Relaxed structures: Pna21 MgGeN2(010) on Cm ScAl3N4(010) [wurtzite (11-20)]

2 cells of MgGeN2(010) on 1 of ScAl3N4(010), with [100] along [001]; the film is strained by +1.8% and −2.1% in the plane and +0.1% along its normal. The learned potential PET-MAD placed the film on the substrate, for up to three pairs of terminations. DFT then relaxed up to 6 Å on each side of the interface, with the rest of the substrate held and the rest of the film rigid, and the same atoms of each slab alone.

The strained slab of Pna21 MgGeN2(010) alone (24 Ge, 24 Mg and 48 N atoms), relaxed in r2SCAN+rVV10:
96
Lattice="5.592 0 0 0.0003 10.1111 0 0 0 32" pbc="T T F"
N 4.582 4.594 6.791
N 4.582 9.649 6.791
Mg 4.599 2.579 6.934
Mg 4.599 7.634 6.934
N 2.675 1.875 7.074
N 2.675 6.931 7.074
Ge 2.998 0.124 7.224
Ge 2.998 5.18 7.224
Mg 0.012 0.001 8.512
N 1.935 4.405 8.476
Mg 0.012 5.057 8.512
N 1.936 9.461 8.476
Ge 1.882 2.556 8.582
Ge 1.882 7.612 8.582
N 0.077 2.082 8.683
N 0.077 7.137 8.683
N 2.873 2.075 10.112
N 2.873 7.13 10.112
Ge 4.682 2.577 10.206
Ge 4.682 7.633 10.206
N 4.761 4.427 10.335
Mg 2.787 5.043 10.272
N 4.762 9.482 10.335
Mg 2.788 10.099 10.272
N 5.429 1.895 11.753
N 5.429 6.951 11.753
Ge 5.501 0.045 11.885
Mg 1.806 2.52 11.856
Ge 5.501 5.101 11.885
Mg 1.806 7.575 11.856
N 1.722 4.607 11.988
N 1.722 9.662 11.988
N 4.518 4.607 13.407
N 4.518 9.662 13.407
Ge 2.704 0.045 13.511
Mg 4.603 2.519 13.543
Ge 2.704 5.1 13.511
Mg 4.603 7.575 13.543
N 2.624 1.889 13.639
N 2.624 6.945 13.639
N 1.947 4.423 15.053
N 1.947 9.479 15.053
Ge 1.888 2.577 15.184
Mg 5.572 5.053 15.161
Ge 1.888 7.633 15.184
Mg 5.572 10.109 15.161
N 0.082 2.088 15.298
N 0.082 7.143 15.298
N 2.878 2.087 16.701
N 2.878 7.143 16.701
Ge 4.683 2.578 16.814
Mg 2.777 5.052 16.835
Ge 4.683 7.634 16.814
Mg 2.777 10.108 16.835
N 4.743 4.424 16.943
N 4.743 9.479 16.943
N 5.42 1.891 18.359
N 5.42 6.946 18.359
Ge 5.501 0.045 18.485
Mg 1.806 2.52 18.456
Ge 5.501 5.101 18.485
Mg 1.806 7.575 18.456
N 1.722 4.607 18.588
N 1.722 9.662 18.588
N 4.518 4.607 20.007
N 4.518 9.662 20.007
Ge 2.704 0.045 20.111
Mg 4.603 2.519 20.142
Ge 2.704 5.1 20.111
Mg 4.603 7.575 20.142
N 2.624 1.889 20.239
N 2.624 6.945 20.239
N 1.963 4.423 21.658
Mg 5.582 5.041 21.715
N 1.963 9.479 21.658
Mg 5.582 10.097 21.715
Ge 1.887 2.578 21.782
Ge 1.887 7.633 21.782
N 0.078 2.073 21.892
N 0.078 7.129 21.892
N 2.87 2.086 23.308
N 2.87 7.141 23.308
Ge 4.674 2.555 23.413
Ge 4.674 7.61 23.413
Mg 2.81 0.001 23.477
N 4.729 4.402 23.52
Mg 2.81 5.057 23.477
N 4.729 9.457 23.52
Ge 0.198 0.128 24.76
Ge 0.198 5.184 24.76
N 5.459 1.876 24.932
N 5.46 6.932 24.932
Mg 1.79 2.588 25.047
Mg 1.79 7.644 25.047
N 1.776 4.599 25.199
N 1.776 9.654 25.199

The interface (36 Al, 24 Ge, 24 Mg, 96 N and 12 Sc atoms), relaxed in r2SCAN+rVV10:
192
Lattice="5.592 0 0 0.0003 10.1111 0 0 0 51.2" pbc="T T F"
Sc 2.716 4.989 6.772
N 4.553 9.406 6.853
N 2.858 1.934 7.138
N 4.642 4.471 7.055
N 2.779 6.927 7.133
Al 3.014 0.13 7.222
Al 4.484 2.709 7.349
Al 4.407 7.66 7.256
Sc 0.026 10.06 8.448
N 1.727 4.414 8.466
Al 5.574 5.096 8.545
N 0.006 2.033 8.643
Al 1.829 2.548 8.593
N 0.002 7.06 8.6
Al 1.869 7.601 8.588
N 2.005 9.515 8.586
Sc 2.772 5.04 10.124
N 4.581 9.48 10.124
Al 2.841 0.035 10.192
N 2.82 2.008 10.197
Al 4.686 2.615 10.234
N 4.776 4.523 10.189
N 2.784 7.117 10.212
Al 4.636 7.603 10.218
N 0.002 2.079 11.778
Al 1.863 2.544 11.778
N 1.758 4.414 11.778
Al 0.037 5.108 11.778
N 0.039 7.068 11.778
Al 1.907 7.681 11.778
N 1.998 9.583 11.778
Sc 0.002 10.11 11.778
Al 2.833 0.052 13.379
N 2.835 2.012 13.379
Al 4.702 2.625 13.379
N 4.794 4.527 13.379
Sc 2.797 5.054 13.379
N 2.798 7.134 13.379
Al 4.659 7.6 13.379
N 4.554 9.47 13.379
N 0.002 2.079 14.979
Al 1.863 2.544 14.979
N 1.758 4.414 14.979
Al 0.037 5.108 14.979
N 0.039 7.068 14.979
Al 1.907 7.681 14.979
N 1.998 9.583 14.979
Sc 0.002 10.11 14.979
Al 2.833 0.052 16.58
N 2.835 2.012 16.58
Al 4.702 2.625 16.58
N 4.794 4.527 16.58
Sc 2.797 5.054 16.58
N 2.798 7.134 16.58
Al 4.659 7.6 16.58
N 4.554 9.47 16.58
N 0.002 2.079 18.181
Al 1.863 2.544 18.181
N 1.758 4.414 18.181
Al 0.037 5.108 18.181
N 0.039 7.068 18.181
Al 1.907 7.681 18.181
N 1.998 9.583 18.181
Sc 0.002 10.11 18.181
Al 2.835 0.052 19.783
N 2.833 2.015 19.774
Al 4.699 2.623 19.767
N 4.787 4.529 19.784
Sc 2.792 5.046 19.797
N 2.802 7.122 19.762
Al 4.658 7.6 19.768
N 4.562 9.476 19.791
N 0.005 2.066 21.335
N 0.041 7.063 21.343
Al 1.857 2.54 21.369
N 1.768 4.417 21.427
Al 0.036 5.107 21.387
Al 1.907 7.66 21.359
N 1.998 9.572 21.389
Sc 0.004 10.104 21.402
Al 4.712 2.585 22.945
N 2.816 7.078 22.919
Al 4.662 7.58 22.942
Al 2.846 0.056 22.975
N 2.834 2.017 22.953
N 4.8 4.499 22.997
Sc 2.801 5.013 23.046
N 4.563 9.461 23.02
N 0.044 1.967 24.433
N 0.072 7.039 24.445
Al 1.879 7.589 24.507
Al 1.819 2.505 24.555
Al 0 5.146 24.587
N 2.025 9.499 24.581
Sc 5.582 10.053 24.649
N 1.762 4.412 24.764
N 2.674 1.9 26.078
Mg 4.612 2.537 26.144
N 2.654 6.951 26.062
Ge 2.715 0.082 26.197
N 4.571 4.653 26.2
Ge 2.687 5.14 26.217
Mg 4.597 7.513 26.179
N 4.489 9.604 26.388
N 1.747 4.593 27.736
N 1.704 9.648 27.682
Mg 1.832 2.507 27.832
Ge 5.536 5.102 27.812
Mg 1.83 7.572 27.82
Ge 5.505 0.05 27.86
N 5.44 1.896 27.949
N 5.453 6.938 27.963
N 4.751 4.416 29.328
N 4.755 9.469 29.382
Ge 4.678 2.567 29.485
Mg 2.789 5.055 29.472
Ge 4.686 7.618 29.495
Mg 2.78 10.089 29.454
N 2.874 2.063 29.602
N 2.876 7.135 29.596
N 0.076 2.08 31.003
N 0.08 7.124 31.011
Ge 1.885 2.569 31.113
Mg 5.579 5.043 31.144
Ge 1.885 7.624 31.113
Mg 5.579 10.099 31.144
N 1.965 4.413 31.241
N 1.966 9.469 31.241
N 2.643 1.891 32.654
N 2.643 6.947 32.654
Ge 2.702 0.046 32.785
Mg 4.61 2.522 32.763
Ge 2.702 5.101 32.785
Mg 4.61 7.577 32.763
N 4.507 4.612 32.899
N 4.507 9.667 32.899
N 1.712 4.611 34.303
N 1.712 9.667 34.303
Ge 5.498 0.047 34.416
Mg 1.813 2.521 34.437
Ge 5.498 5.102 34.416
Mg 1.813 7.576 34.437
N 5.439 1.892 34.545
N 5.439 6.948 34.545
N 4.762 4.415 35.961
N 4.762 9.47 35.961
Ge 4.681 2.57 36.087
Mg 2.783 5.044 36.057
Ge 4.681 7.625 36.087
Mg 2.784 10.099 36.057
N 2.867 2.075 36.19
N 2.868 7.131 36.19
N 0.072 2.075 37.609
N 0.072 7.131 37.609
Ge 1.885 2.569 37.713
Mg 5.579 5.043 37.744
Ge 1.885 7.624 37.713
Mg 5.579 10.099 37.744
N 1.965 4.413 37.841
N 1.966 9.469 37.841
N 2.643 1.891 39.254
N 2.643 6.947 39.254
Ge 2.702 0.046 39.385
Mg 4.61 2.522 39.363
Ge 2.702 5.101 39.385
Mg 4.61 7.577 39.363
N 4.507 4.612 39.499
N 4.507 9.667 39.499
N 1.716 4.613 40.905
N 1.716 9.669 40.905
Ge 5.495 0.051 41.014
Mg 1.798 2.519 40.999
Ge 5.495 5.107 41.014
Mg 1.798 7.575 40.999
N 5.419 1.9 41.142
N 5.419 6.955 41.142
N 4.748 4.428 42.565
N 4.749 9.484 42.565
Mg 2.788 0.01 42.699
Ge 4.665 2.587 42.686
Mg 2.788 5.065 42.699
Ge 4.665 7.642 42.686
N 2.869 2.06 42.788
N 2.869 7.116 42.788
Ge 1.717 2.779 44.026
Ge 1.717 7.834 44.026
N 0.06 2.058 44.168
N 0.06 7.114 44.168
Mg 0.07 0.051 44.305
Mg 0.07 5.106 44.305
N 1.955 4.442 44.456
N 1.955 9.498 44.456

The strained slab of Pna21 MgGeN2(010) alone (24 Ge, 24 Mg and 48 N atoms), relaxed in r2SCAN+rVV10:
96
Lattice="5.592 0 0 0.0003 10.1111 0 0 0 32" pbc="T T F"
N 2.642 1.912 6.784
N 2.642 6.968 6.784
Mg 4.531 2.572 6.936
Mg 4.531 7.627 6.936
N 4.531 4.577 7.089
N 4.531 9.632 7.089
Ge 2.868 0.243 7.205
Ge 2.868 5.299 7.205
Mg 1.808 2.535 8.538
N 1.72 4.585 8.46
Mg 1.808 7.59 8.538
N 1.72 9.641 8.46
Ge 5.518 0.057 8.564
Ge 5.518 5.113 8.564
N 5.441 1.903 8.685
N 5.441 6.958 8.685
N 4.768 4.43 10.117
N 4.768 9.486 10.117
Ge 4.683 2.58 10.233
Mg 2.796 5.049 10.237
Ge 4.684 7.636 10.233
Mg 2.796 10.105 10.237
N 2.87 2.083 10.341
N 2.87 7.138 10.341
N 0.078 2.079 11.754
N 0.078 7.135 11.754
Ge 1.886 2.573 11.864
Mg 5.579 5.048 11.895
Ge 1.886 7.629 11.864
Mg 5.58 10.104 11.895
N 1.966 4.418 11.991
N 1.966 9.474 11.991
N 2.644 1.896 13.405
N 2.644 6.952 13.405
Ge 2.702 0.05 13.536
Mg 4.61 2.526 13.513
Ge 2.703 5.106 13.536
Mg 4.61 7.582 13.513
N 4.508 4.616 13.65
N 4.508 9.672 13.65
N 1.713 4.616 15.053
N 1.713 9.671 15.053
Ge 5.499 0.051 15.166
Mg 1.814 2.525 15.188
Ge 5.499 5.107 15.166
Mg 1.814 7.581 15.188
N 5.439 1.897 15.296
N 5.439 6.952 15.296
N 4.763 4.419 16.711
N 4.763 9.475 16.711
Ge 4.681 2.574 16.837
Mg 2.784 5.048 16.808
Ge 4.681 7.63 16.837
Mg 2.784 10.104 16.808
N 2.868 2.08 16.94
N 2.868 7.136 16.94
N 0.072 2.08 18.359
N 0.072 7.135 18.359
Ge 1.886 2.573 18.464
Mg 5.579 5.048 18.495
Ge 1.886 7.629 18.464
Mg 5.58 10.104 18.495
N 1.966 4.418 18.591
N 1.966 9.474 18.591
N 2.644 1.896 20.005
N 2.644 6.952 20.005
Ge 2.702 0.05 20.136
Mg 4.61 2.526 20.113
Ge 2.703 5.106 20.136
Mg 4.61 7.582 20.113
N 4.508 4.616 20.25
N 4.508 9.672 20.25
Mg 1.798 2.524 21.75
N 1.716 4.618 21.655
Mg 1.799 7.58 21.75
N 1.716 9.673 21.655
Ge 5.495 0.056 21.764
Ge 5.495 5.112 21.764
N 5.419 1.904 21.892
N 5.42 6.96 21.892
N 4.749 4.433 23.316
N 4.749 9.488 23.316
Mg 2.789 0.014 23.449
Ge 4.666 2.591 23.437
Mg 2.789 5.07 23.449
Ge 4.666 7.647 23.437
N 2.87 2.065 23.538
N 2.87 7.121 23.538
Ge 1.718 2.783 24.777
Ge 1.718 7.839 24.777
N 0.061 2.063 24.918
N 0.061 7.118 24.918
Mg 0.07 0.055 25.055
Mg 0.07 5.111 25.055
N 1.955 4.447 25.206
N 1.955 9.502 25.206
